Relaxed point defects in SiC (P63mc)

Each is one defect in a periodic cell, named by the atoms that it adds and removes. Nearby atoms may have rearranged, and its site needn't be the most stable one. Unless it was free, the lattice is the bulk crystal's, which may come from another functional.

V in place of one Si atom (C72Si71V, atomic moments summing to 0.9 μB), relaxed in HSE06:
144
Lattice="9.237 0 0 4.6185 7.9995 0 0 0 20.1367" pbc="T T T"
Si 7.697 2.664 0
Si 10.774 2.664 0
Si 9.236 5.331 0
Si 4.617 7.998 0
Si 7.697 7.997 0.001
Si 10.775 7.997 0.001
C 0.003 0.002 1.89
C 3.082 0.001 1.889
C 6.161 0.002 1.89
C 1.542 2.668 1.889
C 4.622 2.67 1.884
C 7.7 2.667 1.889
C 3.084 5.334 1.884
C 6.16 5.334 1.883
C 9.24 5.335 1.888
Si 3.088 1.784 2.511
Si 6.162 1.783 2.513
Si 9.242 1.781 2.517
Si 4.625 4.449 2.513
Si 7.701 4.45 2.51
Si 10.785 4.45 2.51
Si 6.164 7.112 2.511
Si 9.243 7.115 2.518
Si 12.322 7.113 2.513
C 3.094 1.788 4.394
C 6.164 1.786 4.4
C 9.245 1.784 4.417
C 4.63 4.453 4.402
C 7.703 4.455 4.394
C 10.792 4.455 4.392
C 6.168 7.114 4.396
C 9.247 7.118 4.407
C 12.324 7.115 4.4
Si 1.569 0.892 5.022
Si 4.629 0.9 5.04
Si 7.695 0.891 5.029
Si 3.092 3.566 5.032
Si 6.172 3.566 5.032
Si 9.251 3.584 5.021
Si 4.631 6.233 5.033
Si 7.708 6.231 5.039
Si 10.789 6.229 5.04
C 1.632 0.881 6.89
C 4.63 0.903 6.934
C 7.625 0.854 6.915
C 3.102 3.574 6.927
C 6.177 3.57 6.928
C 9.27 3.642 6.887
C 4.635 6.238 6.929
C 7.707 6.231 6.933
C 10.792 6.229 6.934
V 9.23 1.772 7.5
Si 3.1 1.797 7.561
Si 6.149 1.796 7.568
Si 4.635 4.457 7.555
Si 7.714 4.457 7.555
Si 10.796 4.456 7.559
Si 6.174 7.121 7.556
Si 9.246 7.118 7.555
Si 12.323 7.101 7.565
C 3.082 1.786 9.448
C 7.703 4.45 9.443
C 10.784 4.446 9.446
C 4.626 4.451 9.445
C 6.164 7.115 9.443
C 9.242 7.115 9.444
C 6.157 1.786 9.452
C 9.225 1.77 9.492
C 12.32 7.108 9.45
Si 3.081 0.004 10.071
Si 6.16 0.002 10.073
Si 4.617 2.672 10.079
Si 7.696 2.672 10.079
Si 10.77 2.665 10.069
Si 3.082 5.331 10.079
Si 6.162 5.336 10.075
Si 9.241 5.333 10.07
Si 4.62 7.994 10.081
C 3.078 0 11.959
C 6.157 -0.001 11.96
C 1.539 2.665 11.961
C 4.616 2.668 11.965
C 7.688 2.669 11.968
C 3.079 5.329 11.965
C 6.157 5.332 11.963
C 9.236 5.332 11.959
C 4.617 7.989 11.969
Si 1.534 0.884 12.586
Si 4.614 0.886 12.587
Si 7.695 0.885 12.588
Si 3.073 3.55 12.591
Si 6.152 3.553 12.594
Si 9.231 3.55 12.585
Si 4.615 6.215 12.594
Si 7.695 6.219 12.587
Si 10.773 6.218 12.587
C 1.534 0.882 14.474
C 4.613 0.884 14.475
C 7.692 0.883 14.475
C 3.073 3.549 14.478
C 9.231 3.55 14.473
C 6.149 3.55 14.479
C 4.613 6.214 14.48
C 7.692 6.216 14.474
C 10.771 6.216 14.474
Si 3.07 1.769 15.106
Si 6.15 1.769 15.106
Si 9.229 1.77 15.104
Si 4.609 4.436 15.111
Si 7.689 4.436 15.105
Si 10.767 4.436 15.106
Si 6.15 7.103 15.106
Si 9.229 7.103 15.105
Si 12.307 7.103 15.106
C 3.068 1.766 16.999
C 6.147 1.766 17
C 9.226 1.767 16.998
C 4.607 4.433 17.004
C 7.686 4.433 16.998
C 10.765 4.434 16.999
C 6.147 7.1 16.999
C 9.226 7.1 16.999
C 12.304 7.1 17
Si 1.531 0.881 17.622
Si 4.61 0.881 17.623
Si 7.69 0.881 17.622
Si 3.069 3.546 17.623
Si 6.15 3.547 17.622
Si 9.229 3.547 17.622
Si 4.61 6.215 17.623
Si 7.689 6.213 17.622
Si 10.768 6.214 17.622
C 1.536 0.883 19.511
C 4.614 0.884 19.511
C 7.693 0.884 19.511
C 3.074 3.549 19.511
C 6.155 3.55 19.51
C 9.232 3.551 19.51
C 4.614 6.218 19.51
C 7.694 6.217 19.51
C 10.772 6.217 19.511
Si 4.618 2.665 20.134
Si 3.078 5.331 20.134
Si 6.156 5.33 20.133

V in place of one Si atom (C72Si71V, charge -1, atomic moments summing to 1.8 μB), relaxed in HSE06:
144
Lattice="9.237 0 0 4.6185 7.9995 0 0 0 20.1367" pbc="T T T"
Si 4.616 2.664 0.005
Si 7.697 2.663 0.012
Si 10.773 2.663 0.01
Si 3.077 5.33 0.005
Si 6.156 5.33 0.005
Si 9.235 5.33 0.011
Si 7.696 7.996 0.01
Si 10.774 7.996 0.01
Si 13.853 7.999 0.011
C 0.001 0.002 1.894
C 3.081 0 1.892
C 6.158 0 1.892
C 1.539 2.665 1.892
C 4.62 2.668 1.882
C 7.7 2.666 1.894
C 3.082 5.333 1.883
C 6.158 5.333 1.883
C 9.238 5.334 1.893
Si 3.086 1.784 2.52
Si 6.159 1.783 2.521
Si 9.241 1.781 2.541
Si 4.623 4.447 2.52
Si 7.698 4.449 2.521
Si 10.785 4.448 2.519
Si 6.162 7.11 2.521
Si 9.241 7.114 2.529
Si 12.32 7.11 2.521
C 3.092 1.788 4.391
C 6.157 1.787 4.392
C 9.243 1.783 4.432
C 4.626 4.451 4.402
C 7.699 4.454 4.393
C 10.79 4.453 4.391
C 6.166 7.11 4.393
C 9.243 7.116 4.412
C 12.322 7.108 4.393
Si 1.572 0.885 5.044
Si 4.627 0.901 5.048
Si 7.682 0.883 5.042
Si 3.087 3.563 5.036
Si 6.17 3.563 5.038
Si 9.248 3.589 5.045
Si 4.628 6.233 5.038
Si 7.703 6.227 5.05
Si 10.788 6.227 5.048
C 1.67 0.836 6.882
C 7.589 0.83 6.884
C 4.629 0.906 6.938
C 3.094 3.568 6.928
C 6.173 3.567 6.931
C 9.253 3.701 6.882
C 4.632 6.236 6.931
C 7.701 6.228 6.939
C 10.794 6.228 6.938
V 9.235 1.777 7.501
Si 9.244 7.117 7.549
Si 3.09 1.78 7.554
Si 6.161 1.781 7.557
Si 4.629 4.453 7.552
Si 7.719 4.461 7.55
Si 10.78 4.458 7.553
Si 6.181 7.124 7.551
Si 12.316 7.116 7.557
C 4.627 4.451 9.448
C 9.244 7.116 9.446
C 3.084 1.786 9.453
C 6.166 1.786 9.455
C 7.705 4.45 9.451
C 10.784 4.448 9.452
C 6.165 7.117 9.451
C 12.325 7.116 9.455
C 9.242 1.783 9.564
Si 3.081 0.006 10.068
Si 6.163 0.004 10.069
Si 9.242 0.014 10.086
Si 4.622 2.67 10.07
Si 7.712 2.666 10.086
Si 10.769 2.664 10.085
Si 3.082 5.336 10.07
Si 6.165 5.338 10.07
Si 9.242 5.333 10.069
C 3.08 0.001 11.967
C 6.16 0.001 11.968
C 1.55 2.672 11.988
C 4.62 2.67 11.968
C 7.687 2.674 11.988
C 3.082 5.332 11.968
C 6.158 5.333 11.969
C 9.238 5.333 11.967
C 4.62 7.987 11.988
Si 1.536 0.887 12.591
Si 4.617 0.888 12.586
Si 7.698 0.888 12.592
Si 3.08 3.555 12.594
Si 6.153 3.555 12.596
Si 9.235 3.551 12.59
Si 4.617 6.216 12.596
Si 7.695 6.219 12.586
Si 10.776 6.219 12.585
C 1.536 0.883 14.484
C 4.614 0.885 14.48
C 7.693 0.884 14.486
C 3.078 3.552 14.487
C 6.149 3.552 14.489
C 9.232 3.552 14.483
C 4.614 6.213 14.489
C 7.693 6.217 14.48
C 10.772 6.216 14.48
Si 3.072 1.771 15.109
Si 6.151 1.771 15.11
Si 9.23 1.771 15.11
Si 4.611 4.437 15.118
Si 7.69 4.437 15.109
Si 10.77 4.436 15.109
Si 6.151 7.103 15.109
Si 9.23 7.104 15.107
Si 12.309 7.103 15.11
C 3.068 1.766 17.004
C 6.147 1.766 17.005
C 9.226 1.767 17.005
C 4.608 4.434 17.01
C 7.687 4.434 17.004
C 10.766 4.434 17.003
C 6.148 7.1 17.004
C 9.226 7.1 17.002
C 12.305 7.1 17.004
Si 1.532 0.881 17.629
Si 4.61 0.881 17.628
Si 7.69 0.88 17.63
Si 3.07 3.547 17.629
Si 6.151 3.547 17.63
Si 9.229 3.548 17.629
Si 4.611 6.215 17.631
Si 7.69 6.214 17.629
Si 10.768 6.214 17.628
C 1.535 0.883 19.515
C 4.614 0.882 19.513
C 7.692 0.883 19.515
C 3.073 3.549 19.513
C 6.155 3.548 19.514
C 9.232 3.55 19.514
C 4.613 6.218 19.515
C 7.694 6.217 19.514
C 10.771 6.217 19.513
